Relaxed point defects in La15Ni8O32 (Cm)

Each is one defect in a periodic cell, named by the atoms that it adds and removes. Nearby atoms may have rearranged, and its site needn't be the most stable one. Unless it was free, the lattice is the bulk crystal's, which may come from another functional.

One interstitial Ga atom (GaLa30Ni16O64, net moment 21 μB), relaxed in r2SCAN with the lattice free:
111
Lattice="0.015 -10.9074 -0.0004 -8.6043 -27.2567 -6.6935 11.9837 27.2517 -6.5985" pbc="T T T"
O 3.269 -2.319 -12.856
O 3.362 -8.48 -12.753
O 2.133 -5.172 -12.197
O 1.819 -10.846 -11.559
O 5.195 -0.126 -11.404
La 1.687 -13.612 -11.201
La 1.688 -8.284 -11.165
O 5.48 5.199 -11.02
O -0.33 -17.68 -10.696
O -0.435 -15.011 -10.561
O -0.473 -12.3 -10.551
O -0.534 -9.503 -10.453
O -2.955 -24.484 -9.759
O -2.938 -18.913 -9.773
Ni 0.622 -10.916 -9.737
O 4.252 -2.765 -9.736
O 4.263 2.536 -9.688
O 7.52 2.835 -9.6
O 7.491 8.25 -9.612
Ni 0.551 -5.462 -9.549
La 3.862 0.009 -9.41
O 1.849 -6.849 -9.194
La 3.824 -5.429 -9.238
O 1.77 -4.049 -9.115
O 1.767 -9.546 -8.96
O 1.785 -1.382 -8.99
La -0.298 -13.639 -8.341
La -0.307 -8.099 -8.348
O 6.113 0.114 -8.272
O 9.176 10.697 -8.199
O -3.979 -21.573 -8.145
O -0.867 -16.511 -8.145
O -3.893 -16.263 -8.114
Ni 2.772 -8.154 -8.05
O 6.364 5.603 -8.069
Ni 2.76 -2.761 -8.042
O 9.555 16.263 -7.997
O -0.637 -11.042 -7.929
La -4.235 -24.616 -7.782
La -4.202 -19.091 -7.815
La 5.98 2.657 -7.774
La 5.98 8.175 -7.768
O -6.393 -25.982 -7.484
O -6.216 -28.75 -7.434
O -6.198 -23.324 -7.3
O 4.014 4.043 -7.27
O 3.962 -4.033 -7.186
O 3.853 -1.378 -7.193
O 3.777 1.365 -7.082
O -6.934 -31.646 -7.004
La 1.697 -10.901 -6.715
O -1.924 -19.158 -6.625
O -1.89 -13.829 -6.601
Ni -5.366 -27.275 -6.485
O 1.302 -8.349 -6.478
O 8.484 13.587 -6.451
O 1.328 -2.471 -6.361
Ni 4.903 -0.013 -6.351
O 8.538 8.015 -6.427
Ni -5.473 -21.846 -6.341
Ni 4.917 5.457 -6.331
La -2.148 -16.358 -6.191
La -2.151 -10.848 -6.136
La 8.228 10.949 -6.107
La 8.119 16.385 -6.09
O -4.131 -23.095 -5.679
O 6.112 9.561 -5.7
O -4.407 -25.847 -5.573
O -4.465 -20.348 -5.614
O -4.236 -17.644 -5.604
O 6.025 1.345 -5.588
O 6.079 4.083 -5.62
O 5.988 6.83 -5.499
La -6.498 -29.94 -5.091
La 3.858 2.877 -5.062
La -6.456 -24.465 -5.035
La 3.836 -2.81 -5.039
Ni -3.245 -19.073 -4.761
Ni -3.186 -13.627 -4.811
O 0.358 -10.692 -4.77
Ni 7.081 8.206 -4.687
Ni 7.05 13.615 -4.68
O 3.653 -0.182 -4.56
La 0.072 -8.148 -4.531
La 0.054 -2.925 -4.458
O 3.843 5.339 -4.435
O 0.378 -5.381 -4.335
O -1.991 -12.317 -4.062
O -1.969 -17.786 -4.038
O -2.154 -15.052 -4.011
O -2.22 -9.572 -3.991
La -4.307 -21.794 -3.402
La -4.299 -16.359 -3.428
La 6.013 10.876 -3.384
O 2.246 2.845 -3.344
La 6.037 5.428 -3.331
O 2.298 -3.035 -3.193
Ni -1.022 -10.868 -3.148
Ni -1.143 -5.466 -2.951
La 2.161 -5.528 -2.761
La 2.072 0.018 -2.844
O 0.103 -1.34 -2.331
O -0.094 -9.372 -2.246
La -2.221 -13.459 -1.812
La -2.184 -8.141 -1.785
O -0.396 -4.019 -1.835
O -0.132 -6.587 -1.598
Ni 1.032 -2.753 -1.349
Ni 1.022 -8.138 -1.241
Ga -0.099 -5.163 -0.318
La 0.026 -10.876 -0.048
